Relaxed structures from a DFT study of CH3NH adsorbed on Si-terminated Mo5Si3(110)

They can include metastable forms and reference structures, such as a clean host or a free molecule. Learned potentials proposed many of the starting structures, and made any amorphous part.

A slab (CH4Mo30NSi24), relaxed in rev-vdW-DF2 with the first 21 atoms held:
60
Lattice="10.0396 0 0 -0.743 10.012 0 0 0 22.5" pbc="T T F"
Si 9.141 0.834 6
Si 7.344 2.503 6
Si 5.547 4.172 6
Si 3.75 5.84 6
Si 1.953 7.509 6
Si 0.156 9.178 6
Mo 6.842 0.161 7.01
Mo 1.4 1.508 7.01
Mo 3.248 3.498 7.01
Mo 7.846 4.845 7.01
Mo -0.346 6.835 7.01
Mo 4.251 8.183 7.01
Si 4.121 0.834 7.129
Si 0.527 4.172 7.129
Si 6.973 7.509 7.129
Mo 8.93 2.409 8.058
Mo 5.758 2.597 8.058
Mo 5.335 5.746 8.058
Mo 2.164 5.935 8.058
Mo 1.741 9.083 8.058
Mo 8.61 9.272 8.058
Mo 5.002 0.017 9.428
Si 0.773 0.831 9.384
Si 7.47 0.836 9.383
Mo 3.24 1.652 9.43
Mo 1.413 3.348 9.405
Si 3.877 4.173 9.384
Si 7.226 4.177 9.398
Mo -0.363 4.998 9.443
Mo 7.864 6.682 9.447
Si 0.275 7.503 9.398
Si 3.624 7.507 9.383
Mo 6.086 8.332 9.404
Mo 8.926 2.446 10.739
Mo 5.759 2.596 10.728
Mo 5.373 5.747 10.742
Mo 2.127 5.935 10.739
Mo 1.743 9.083 10.728
Mo 8.612 9.234 10.743
Mo 6.833 0.169 11.733
Mo 1.409 1.506 11.734
Mo 3.249 3.49 11.734
Mo 4.242 8.192 11.734
Si 4.121 0.835 11.841
Si 0.599 4.104 11.764
Si 6.881 7.594 11.757
Mo 7.878 4.875 11.901
Mo -0.373 6.798 11.901
Si 9.144 0.838 12.742
Si 3.747 5.838 12.743
Si 7.341 2.485 12.777
Si 5.527 4.164 12.773
Si 1.97 7.513 12.778
Si 0.162 9.197 12.773
N 8.721 5.884 13.605
H 8.037 6.519 14.028
H 0.138 4.507 14.301
C 9.438 5.216 14.703
H 8.734 4.655 15.338
H -0.064 5.957 15.319

A slab (CH4Mo30NSi24), relaxed in rev-vdW-DF2 with the first 21 atoms held:
60
Lattice="10.0396 0 0 -0.743 10.012 0 0 0 22.5" pbc="T T F"
Si 9.141 0.834 6
Si 7.344 2.503 6
Si 5.547 4.172 6
Si 3.75 5.84 6
Si 1.953 7.509 6
Si 0.156 9.178 6
Mo 6.842 0.161 7.01
Mo 1.4 1.508 7.01
Mo 3.248 3.498 7.01
Mo 7.846 4.845 7.01
Mo -0.346 6.835 7.01
Mo 4.251 8.183 7.01
Si 4.121 0.834 7.129
Si 0.527 4.172 7.129
Si 6.973 7.509 7.129
Mo 8.93 2.409 8.058
Mo 5.758 2.597 8.058
Mo 5.335 5.746 8.058
Mo 2.164 5.935 8.058
Mo 1.741 9.083 8.058
Mo 8.61 9.272 8.058
Mo 5.001 0.02 9.434
Si 0.761 0.82 9.365
Si 7.471 0.827 9.378
Mo 3.242 1.654 9.42
Mo 1.41 3.355 9.419
Si 3.875 4.173 9.382
Si 7.225 4.164 9.384
Mo -0.35 4.988 9.434
Mo 7.848 6.686 9.434
Si 0.272 7.512 9.378
Si 3.618 7.513 9.384
Mo 6.087 8.322 9.434
Mo 8.932 2.437 10.713
Mo 5.748 2.581 10.745
Mo 5.35 5.761 10.729
Mo 2.149 5.923 10.745
Mo 1.769 9.087 10.713
Mo 8.577 9.237 10.756
Mo 6.805 0.143 11.723
Mo 1.427 1.537 11.679
Mo 3.245 3.494 11.742
Mo 7.85 4.846 11.749
Mo -0.361 6.796 11.722
Mo 4.252 8.187 11.749
Si 4.106 0.838 11.845
Si 0.532 4.156 11.844
Si 6.968 7.505 11.842
Si 9.144 0.823 12.737
Si 0.145 9.18 12.735
Si 7.351 2.477 12.783
Si 5.551 4.177 12.764
Si 3.755 5.844 12.764
Si 1.926 7.514 12.783
N 9.136 9.833 14.242
H 7.693 8.309 14.451
H 0.419 0.445 14.816
C 8.315 8.943 15.097
H 8.964 8.299 15.707
H 7.661 9.541 15.747
